Relaxed structures from a DFT study of Tc on Hf's site in HfO2 (P21/c)

They can include metastable forms and reference structures, such as a clean host or a free molecule. Learned potentials proposed many of the starting structures, and made any amorphous part.

A periodic cell (Hf47O96Tc, charge +1, net moment 2 μB), relaxed in r2SCAN:
144
Lattice="-4.2421 10.3633 -5.2226 4.2421 10.3633 5.2226 11.0983 -5.1817 -5.2226" pbc="T T T"
Hf 7.749 7.546 -8.916
O 6.22 6.382 -7.853
O 6.714 3.984 -7.685
O 6.67 9.094 -7.716
O 8.484 1.734 -7.014
O 8.457 6.846 -7.002
O 3.378 6.909 -7.019
Hf 5.109 2.824 -6.741
Hf -0.018 7.99 -6.746
Hf 5.087 8.001 -6.744
Hf 7.309 0.219 -6.304
Hf 2.198 5.4 -6.309
Tc 7.305 5.412 -6.282
Hf 2.195 10.586 -6.316
Hf 7.312 10.58 -6.311
O 8.921 4.365 -6.081
O 9.036 -0.856 -6.038
O 3.923 4.313 -6.026
O -1.197 9.498 -6.034
O 3.922 9.509 -6.041
O 9.024 9.481 -6.029
O 5.785 6.483 -5.369
O 10.839 -3.846 -5.3
O 10.853 1.336 -5.338
O 5.745 1.366 -5.326
O 0.63 6.516 -5.329
O 10.841 6.51 -5.338
O 0.624 11.699 -5.335
O 5.743 11.701 -5.334
O 10.85 11.69 -5.34
O 6.281 3.9 -5.144
O 1.12 9.032 -5.113
O 6.215 9.02 -5.109
O 8.027 6.054 -4.522
O 8.052 0.859 -4.404
O 2.953 6.061 -4.416
O -2.175 11.229 -4.412
O 2.938 11.238 -4.417
O 8.049 11.221 -4.41
Hf 9.778 -0.219 -4.138
Hf 4.655 4.96 -4.136
Hf 9.779 4.979 -4.137
Hf -0.45 10.151 -4.137
Hf 4.653 10.158 -4.133
Hf 9.777 10.151 -4.135
Hf 9.779 15.321 -4.133
Hf 6.887 2.38 -3.7
Hf 11.982 2.371 -3.701
Hf 1.763 7.562 -3.7
Hf 6.868 7.581 -3.699
Hf 11.994 7.557 -3.697
Hf 1.762 12.742 -3.699
Hf 6.884 12.737 -3.693
Hf 12.001 12.735 -3.702
O 8.625 -1.755 -3.43
O 3.485 3.456 -3.424
O 8.599 3.479 -3.438
O -1.621 8.633 -3.425
O 3.484 8.646 -3.422
O 8.601 8.626 -3.432
O -1.642 13.797 -3.4
O 3.481 13.829 -3.415
O 8.636 13.802 -3.422
O 5.307 1.257 -2.723
O 10.415 1.253 -2.726
O 5.304 6.447 -2.745
O 10.407 6.432 -2.736
O 0.173 6.454 -2.715
O 0.188 11.622 -2.722
O 5.311 11.621 -2.721
O 10.426 11.637 -2.723
O 5.307 16.8 -2.723
O 5.802 -1.257 -2.5
O 0.679 3.933 -2.499
O 5.797 3.926 -2.512
O 10.912 3.928 -2.505
O 0.682 9.11 -2.497
O 5.804 9.104 -2.5
O 10.903 9.113 -2.498
O 0.669 14.283 -2.493
O 5.804 14.288 -2.498
O 2.498 1.725 -1.799
O 7.62 1.733 -1.812
O 12.723 1.722 -1.804
O 2.5 6.903 -1.803
O 7.639 6.872 -1.847
O 12.718 6.915 -1.792
O 2.503 12.088 -1.8
O 7.627 12.095 -1.795
O 2.503 17.266 -1.804
Hf -0.892 2.809 -1.518
Hf 4.222 2.805 -1.524
Hf 9.343 2.81 -1.523
Hf -0.899 7.979 -1.543
Hf 4.22 7.989 -1.523
Hf 9.34 7.99 -1.525
Hf -0.888 13.163 -1.508
Hf 4.227 13.175 -1.52
Hf 1.327 0.215 -1.082
Hf 1.327 5.398 -1.085
Hf 6.442 5.395 -1.093
Hf 11.559 5.394 -1.083
Hf 1.331 10.585 -1.096
Hf 6.444 10.586 -1.085
Hf 1.327 15.761 -1.093
O 3.044 4.308 -0.802
O 8.164 4.31 -0.809
O 13.281 4.314 -0.808
O 3.037 9.49 -0.806
O 8.162 9.491 -0.813
O 3.047 14.678 -0.804
O 4.867 6.51 -0.12
O 9.993 6.521 -0.114
O 4.863 11.698 -0.107
O 0.249 3.839 0.116
O 5.361 3.848 0.111
O 10.481 3.847 0.114
O 0.167 9.034 0.092
O 5.355 9.028 0.111
O 10.477 9.037 0.114
O 0.243 14.201 0.11
O 5.362 14.212 0.115
O 0.245 19.384 0.122
O 2.06 6.038 0.819
O 12.302 6.037 0.825
O 7.19 6.061 0.792
O 2.051 11.218 0.814
O 7.179 11.229 0.811
O 2.062 16.409 0.814
Hf 3.782 4.957 1.09
Hf 8.904 4.964 1.087
Hf 3.785 10.145 1.091
Hf 8.901 10.147 1.092
Hf 3.788 15.328 1.09
Hf 6.005 7.555 1.52
Hf 11.118 7.553 1.523
Hf 6 12.735 1.526
O 2.601 8.636 1.796
O 7.727 8.642 1.803
O 2.613 13.816 1.803
O 4.433 6.435 2.492
O 4.424 11.62 2.512
O 4.918 9.106 2.726
Hf 3.351 7.983 3.695

A periodic cell (Hf47O96Tc, net moment 3 μB), relaxed in r2SCAN:
144
Lattice="-4.2421 10.3633 -5.2226 4.2421 10.3633 5.2226 11.0983 -5.1817 -5.2226" pbc="T T T"
Hf 7.742 7.565 -8.914
O 6.115 6.454 -7.945
O 6.664 3.953 -7.725
O 6.633 9.075 -7.691
O 8.485 1.732 -7.018
O 3.344 6.903 -7.03
O 8.479 6.909 -7.034
Tc 5.002 7.907 -6.931
Hf 5.094 2.822 -6.748
Hf -0.024 7.991 -6.74
Hf 7.311 0.225 -6.309
Hf 2.176 5.375 -6.296
Hf 7.287 5.437 -6.299
Hf 2.241 10.549 -6.32
Hf 7.288 10.553 -6.287
O 3.984 9.415 -6.059
O 9.027 -0.869 -6.014
O 3.92 4.337 -6.039
O 9.019 4.331 -6.036
O -1.198 9.498 -6.035
O 9.045 9.505 -6.037
O 5.726 6.616 -5.36
O 10.849 -3.84 -5.326
O 5.742 1.349 -5.334
O 10.845 1.335 -5.326
O 0.613 6.514 -5.334
O 10.847 6.52 -5.339
O 0.645 11.68 -5.348
O 5.737 11.718 -5.332
O 10.863 11.701 -5.337
O 6.222 3.874 -5.11
O 1.12 9.023 -5.114
O 6.35 9.154 -4.976
O 8.047 0.861 -4.405
O 2.921 6.042 -4.41
O 8.03 6.054 -4.409
O -2.181 11.23 -4.408
O 2.963 11.205 -4.447
O 8.086 11.27 -4.415
Hf 9.781 -0.197 -4.124
Hf 4.655 4.988 -4.137
Hf 9.758 4.97 -4.141
Hf -0.454 10.149 -4.139
Hf 4.694 10.108 -4.138
Hf 9.777 10.158 -4.138
Hf 9.757 15.324 -4.144
Hf 6.871 2.382 -3.7
Hf 11.992 2.372 -3.689
Hf 1.762 7.558 -3.696
Hf 6.866 7.594 -3.711
Hf 11.985 7.56 -3.699
Hf 1.771 12.711 -3.719
Hf 6.874 12.733 -3.701
Hf 11.989 12.745 -3.699
O 8.566 -1.723 -3.42
O 3.493 3.462 -3.426
O 8.596 3.454 -3.428
O -1.627 8.638 -3.423
O 3.481 8.635 -3.412
O 8.621 8.638 -3.42
O -1.638 13.825 -3.425
O 3.485 13.799 -3.432
O 8.587 13.834 -3.415
O 5.314 1.247 -2.723
O 10.418 1.248 -2.718
O 0.184 6.439 -2.718
O 5.302 6.439 -2.728
O 10.414 6.44 -2.725
O 0.189 11.62 -2.734
O 5.312 11.604 -2.723
O 10.418 11.635 -2.722
O 5.298 16.79 -2.724
O 5.799 -1.271 -2.503
O 0.68 3.926 -2.49
O 5.801 3.925 -2.499
O 10.904 3.927 -2.499
O 0.68 9.11 -2.498
O 5.782 9.094 -2.457
O 10.92 9.119 -2.496
O 0.685 14.282 -2.506
O 5.784 14.281 -2.494
O 2.505 1.727 -1.797
O 7.628 1.712 -1.811
O 12.723 1.724 -1.798
O 2.495 6.906 -1.797
O 7.611 6.919 -1.794
O 12.726 6.908 -1.799
O 2.505 12.071 -1.817
O 7.613 12.101 -1.79
O 2.501 17.27 -1.798
Hf -0.896 2.811 -1.516
Hf 4.234 2.803 -1.523
Hf 9.341 2.808 -1.522
Hf -0.897 8.001 -1.518
Hf 4.216 7.99 -1.511
Hf 9.329 7.999 -1.533
Hf -0.889 13.176 -1.527
Hf 4.218 13.159 -1.525
Hf 1.321 0.22 -1.084
Hf 1.327 5.401 -1.084
Hf 6.442 5.407 -1.097
Hf 11.545 5.4 -1.093
Hf 1.322 10.578 -1.085
Hf 6.436 10.585 -1.083
Hf 1.327 15.757 -1.091
O 3.051 4.314 -0.813
O 8.16 4.315 -0.816
O 13.267 4.319 -0.811
O 3.041 9.495 -0.798
O 8.165 9.513 -0.813
O 3.05 14.673 -0.812
O 4.868 6.514 -0.112
O 9.964 6.518 -0.115
O 4.865 11.702 -0.106
O 5.361 3.835 0.109
O 0.243 3.857 0.129
O 10.473 3.857 0.116
O 0.237 9.031 0.115
O 5.355 9.032 0.13
O 10.469 9.03 0.111
O 0.254 14.211 0.109
O 5.362 14.212 0.117
O 0.238 19.394 0.114
O 2.068 6.048 0.811
O 7.172 6.039 0.815
O 12.281 6.061 0.807
O 2.064 11.236 0.81
O 7.175 11.229 0.821
O 2.063 16.409 0.814
Hf 3.793 4.96 1.085
Hf 8.888 4.95 1.086
Hf 3.786 10.148 1.097
Hf 8.897 10.153 1.09
Hf 3.782 15.332 1.095
Hf 11.058 7.541 1.496
Hf 6.002 7.555 1.527
Hf 6.007 12.742 1.533
O 2.61 8.64 1.804
O 7.732 8.633 1.797
O 2.611 13.822 1.808
O 4.431 6.435 2.498
O 4.431 11.622 2.507
O 4.921 9.107 2.731
Hf 3.342 7.981 3.701

A periodic cell (Hf47O96Tc, charge -1, net moment 2 μB), relaxed in r2SCAN:
144
Lattice="-4.2421 10.3633 -5.2226 4.2421 10.3633 5.2226 11.0983 -5.1817 -5.2226" pbc="T T T"
Hf 7.744 7.553 -8.925
O 6.167 6.437 -7.945
O 6.665 3.924 -7.719
O 6.668 9.099 -7.721
O 8.485 1.73 -7.013
O 3.361 6.913 -7.016
O 8.485 6.902 -7.034
Hf 5.096 2.805 -6.743
Hf -0.014 7.993 -6.746
Hf 5.086 7.998 -6.747
Hf 7.309 0.213 -6.312
Hf 2.192 5.397 -6.303
Hf 7.285 5.417 -6.309
Hf 2.202 10.599 -6.325
Hf 7.309 10.589 -6.316
O 9.031 4.318 -6.064
O 9.032 -0.868 -6.039
O 3.916 4.315 -6.035
O -1.191 9.501 -6.036
O 3.921 9.515 -6.045
O 9.025 9.488 -6.026
O 10.833 6.54 -5.357
O 10.853 -3.848 -5.334
O 5.745 1.338 -5.339
O 10.84 1.327 -5.329
O 0.62 6.518 -5.328
O 5.7 6.523 -5.345
O 0.625 11.699 -5.339
O 5.746 11.71 -5.337
O 10.856 11.695 -5.332
O 6.228 3.854 -5.116
O 1.123 9.03 -5.119
O 6.223 9.032 -5.111
O 8.053 0.86 -4.413
O 2.928 6.037 -4.403
O 7.988 6.073 -4.43
O -2.176 11.225 -4.412
O 2.936 11.235 -4.418
O 8.05 11.227 -4.408
Tc 9.712 5.03 -4.316
Hf 9.776 -0.219 -4.133
Hf 4.66 4.965 -4.132
Hf -0.452 10.143 -4.136
Hf 9.772 10.136 -4.132
Hf 4.659 10.155 -4.14
Hf 9.77 15.322 -4.138
Hf 6.93 2.409 -3.697
Hf 11.956 2.412 -3.692
Hf 11.952 7.504 -3.692
Hf 1.758 7.556 -3.702
Hf 6.867 7.558 -3.698
Hf 1.757 12.737 -3.694
Hf 6.87 12.736 -3.699
Hf 11.993 12.737 -3.692
O 8.598 -1.733 -3.429
O 3.482 3.453 -3.426
O 8.619 3.505 -3.415
O -1.624 8.633 -3.419
O 3.488 8.634 -3.437
O 8.597 8.635 -3.419
O -1.634 13.821 -3.433
O 3.476 13.82 -3.412
O 8.599 13.812 -3.422
O 10.414 1.237 -2.724
O 5.313 1.268 -2.728
O 0.186 6.433 -2.717
O 5.288 6.441 -2.723
O 10.41 6.389 -2.702
O 0.187 11.615 -2.73
O 5.3 11.624 -2.724
O 10.418 11.612 -2.723
O 5.299 16.803 -2.715
O 5.8 -1.248 -2.503
O 0.676 3.921 -2.495
O 5.79 3.933 -2.497
O 0.688 9.104 -2.516
O 5.788 9.119 -2.496
O 10.908 9.093 -2.498
O 0.677 14.291 -2.497
O 5.789 14.288 -2.481
O 11.026 3.81 -2.377
O 2.5 1.728 -1.796
O 7.627 1.739 -1.812
O 12.764 1.686 -1.807
O 2.494 6.917 -1.8
O 7.597 6.919 -1.791
O 12.73 6.886 -1.801
O 2.495 12.09 -1.798
O 7.612 12.09 -1.796
O 2.503 17.274 -1.79
Hf -0.904 2.801 -1.531
Hf 4.228 2.808 -1.527
Hf 9.357 2.852 -1.544
Hf -0.871 7.983 -1.508
Hf 4.222 7.993 -1.526
Hf 9.343 7.961 -1.53
Hf -0.896 13.18 -1.526
Hf 4.215 13.164 -1.517
Hf 1.324 0.214 -1.087
Hf 1.325 5.402 -1.079
Hf 6.44 5.401 -1.087
Hf 11.54 5.368 -1.102
Hf 1.308 10.567 -1.075
Hf 6.448 10.575 -1.084
Hf 1.324 15.759 -1.083
O 3.05 4.324 -0.821
O 8.155 4.324 -0.791
O 13.298 4.316 -0.806
O 3.064 9.514 -0.825
O 8.171 9.498 -0.812
O 3.049 14.683 -0.807
O 4.864 6.521 -0.113
O 9.975 6.513 -0.099
O 4.875 11.697 -0.11
O 0.245 3.844 0.111
O 5.354 3.847 0.114
O 0.311 9.017 0.073
O 5.365 9.027 0.115
O 10.48 9.023 0.111
O 0.245 14.205 0.116
O 5.354 14.208 0.122
O 0.26 19.388 0.118
O 10.459 3.862 0.151
O 7.17 6.047 0.82
O 12.292 6.038 0.817
O 2.058 6.051 0.808
O 2.068 11.224 0.804
O 7.183 11.225 0.817
O 2.063 16.405 0.821
Hf 3.776 4.976 1.084
Hf 8.894 4.965 1.102
Hf 3.785 10.141 1.085
Hf 8.916 10.153 1.085
Hf 3.776 15.313 1.1
Hf 11.118 7.546 1.518
Hf 6.007 7.559 1.527
Hf 6.003 12.734 1.526
O 2.629 8.626 1.794
O 7.734 8.639 1.8
O 2.598 13.803 1.798
O 4.442 6.435 2.499
O 4.432 11.613 2.498
O 4.932 9.106 2.726
Hf 3.351 7.982 3.696
